Relaxed structures from a DFT study of Cl substituting for Ni at the coincidence interface of NiAl(110) with bcc Ta(110)

They can include metastable forms and reference structures, such as a clean host or a free molecule. Learned potentials proposed many of the starting structures, and made any amorphous part.

A slab (Al48ClNi47Ta36), relaxed in r2SCAN with the first 21 atoms held:
132
Lattice="8.5906 0 0 2.8635 8.0993 0 0 0 36.48" pbc="T T F"
Ta 1.503 1.775 13.38
Ta 4.367 1.775 13.38
Ta 7.23 1.775 13.38
Ta 3.086 4.408 13.448
Ta 5.95 4.408 13.448
Ta 8.814 4.408 13.448
Ta 4.67 7.041 13.38
Ta 7.533 7.041 13.38
Ta 10.397 7.041 13.38
Ni 1.654 0.359 15.676
Ni 4.518 0.359 15.676
Ni 7.381 0.359 15.676
Al 3.048 2.416 15.734
Al 5.911 2.416 15.734
Al 8.775 2.416 15.734
Ni 1.654 4.408 15.704
Ni 4.518 4.408 15.704
Ni 7.382 4.408 15.704
Al 3.125 6.4 15.734
Al 5.989 6.4 15.734
Al 8.852 6.4 15.734
Ta 0.223 0.358 6.505
Ta 3.087 0.358 6.505
Ta 5.95 0.358 6.505
Ta 2.13 3.046 6.504
Ta 4.994 3.047 6.504
Ta 7.857 3.047 6.504
Ta 4.043 5.769 6.504
Ta 6.907 5.769 6.504
Ta 9.77 5.769 6.504
Ta 1.19 1.705 8.745
Ta 4.054 1.705 8.745
Ta 6.917 1.705 8.745
Ta 3.087 4.408 8.727
Ta 5.95 4.408 8.727
Ta 8.814 4.408 8.727
Ta 4.983 7.11 8.745
Ta 7.847 7.11 8.745
Ta 10.71 7.111 8.745
Ta 2.167 3.079 11.049
Ta 5.031 3.079 11.049
Ta 7.894 3.079 11.049
Ta 4.006 5.737 11.049
Ta 6.87 5.737 11.049
Ta 9.733 5.737 11.049
Ta 0.223 0.358 11.101
Ta 3.086 0.358 11.101
Ta 5.95 0.358 11.101
Al 0.223 0.357 17.729
Al 3.086 0.358 17.729
Al 5.949 0.357 17.729
Ni 1.645 2.36 17.743
Ni 4.509 2.36 17.744
Ni 7.371 2.36 17.742
Al 3.086 4.408 17.748
Al 5.95 4.408 17.749
Al 8.813 4.408 17.749
Ni 4.528 6.455 17.748
Ni 7.391 6.455 17.749
Ni 10.255 6.455 17.749
Ni 1.655 0.36 19.767
Ni 4.518 0.358 19.769
Ni 7.381 0.357 19.764
Al 3.083 2.384 19.767
Al 5.947 2.383 19.767
Al 8.81 2.383 19.767
Ni 1.654 4.409 19.772
Ni 4.518 4.41 19.773
Ni 7.382 4.407 19.775
Al 3.089 6.433 19.776
Al 5.953 6.433 19.776
Al 8.816 6.432 19.777
Al 0.222 0.356 21.793
Al 3.086 0.356 21.794
Al 5.951 0.356 21.795
Ni 1.654 2.379 21.787
Ni 4.517 2.378 21.785
Ni 7.382 2.378 21.789
Al 3.086 4.407 21.796
Al 5.949 4.408 21.796
Al 8.815 4.409 21.796
Ni 4.518 6.434 21.807
Ni 7.381 6.44 21.808
Ni 10.246 6.436 21.806
Ni 1.653 0.348 23.812
Ni 4.515 0.352 23.819
Ni 7.387 0.355 23.817
Al 3.081 2.377 23.812
Al 5.953 2.377 23.809
Al 8.814 2.381 23.813
Ni 1.655 4.403 23.822
Ni 4.519 4.396 23.82
Ni 7.381 4.411 23.814
Al 3.094 6.426 23.838
Al 5.943 6.428 23.839
Al 8.813 6.43 23.835
Al 5.962 0.348 25.84
Al 0.224 0.352 25.846
Al 3.075 0.35 25.844
Ni 1.648 2.379 25.845
Ni 4.517 2.37 25.823
Ni 7.386 2.376 25.84
Al 3.086 4.405 25.842
Al 5.946 4.403 25.834
Al 8.814 4.413 25.835
Ni 4.523 6.427 25.917
Ni 7.363 6.424 25.879
Ni 10.26 6.43 25.863
Ni 4.525 0.357 27.82
Al 3.097 2.374 27.837
Al 5.95 2.376 27.836
Al 8.805 2.413 27.849
Ni 4.522 4.41 27.847
Ni 7.367 4.422 27.836
Ni 7.411 0.337 27.901
Ni 1.631 0.373 27.88
Ni 1.657 4.427 27.87
Al 3.107 6.431 27.93
Al 8.821 6.433 27.861
Al 5.909 6.449 27.978
Ni 1.655 2.335 29.76
Ni 7.362 2.385 29.755
Ni 4.55 2.462 29.774
Ni 7.451 6.443 29.775
Ni 10.176 6.366 29.82
Al 3.162 0.398 29.901
Al 5.912 0.398 29.944
Al 3.049 4.323 29.877
Al 5.991 4.434 29.925
Al 0.212 0.443 29.965
Al 8.792 4.365 29.982
Cl 2.976 6.99 31.608
